Relaxed structures: Fm-3m NdSb(100) on Fm-3m LaBi(100)

1 cell of NdSb(100) on 1 of LaBi(100), with [01-1] along [011]; the film is strained by +3.8% and +3.8% in the plane and −0.8% along its normal. The learned potential PET-MAD placed the film on the substrate, for up to three pairs of terminations. DFT then relaxed up to 6 Å on each side of the interface, with the rest of the substrate held and the rest of the film rigid, and the same atoms of each slab alone.

The interface (4 Bi, 4 La, 4 Nd and 4 Sb atoms), relaxed in r2SCAN+rVV10:
16
Lattice="4.6882 0 0 0 4.6882 0 0 0 36" pbc="T T F"
Bi 4.684 0.016 6.502
La 2.341 2.364 6.636
La 4.686 0.012 9.791
Bi 2.337 2.354 9.848
Bi 4.683 0.006 13.129
La 2.339 2.351 13.152
La 4.683 0.002 16.469
Bi 2.339 2.346 16.462
Nd 2.34 2.342 19.719
Sb 4.683 4.686 19.695
Sb 2.339 2.339 22.88
Nd 4.684 4.682 22.863
Sb 4.679 4.681 26.017
Nd 2.344 2.336 26.055
Nd 4.687 0 29.162
Sb 2.336 2.339 29.324

The slab of Fm-3m LaBi(100) alone (4 Bi and 4 La atoms), relaxed in r2SCAN+rVV10:
8
Lattice="4.6882 0 0 0 4.6882 0 0 0 23.04" pbc="T T F"
Bi 4.684 0.016 6.537
La 2.341 2.364 6.671
La 4.686 0.012 9.825
Bi 2.337 2.354 9.882
Bi 0.003 0 13.141
La 2.346 2.344 13.188
La 0.004 4.683 16.382
Bi 2.348 2.338 16.539

The strained slab of Fm-3m NdSb(100) alone (4 Nd and 4 Sb atoms), relaxed in r2SCAN+rVV10:
8
Lattice="4.6882 0 0 0 4.6882 0 0 0 23.04" pbc="T T F"
Sb 4.68 4.651 6.754
Nd 2.337 2.308 6.929
Sb 2.337 2.306 10.005
Nd 4.682 4.651 9.951
Sb 4.678 4.649 13.128
Nd 2.343 2.305 13.166
Nd 4.686 4.657 16.273
Sb 2.336 2.307 16.436
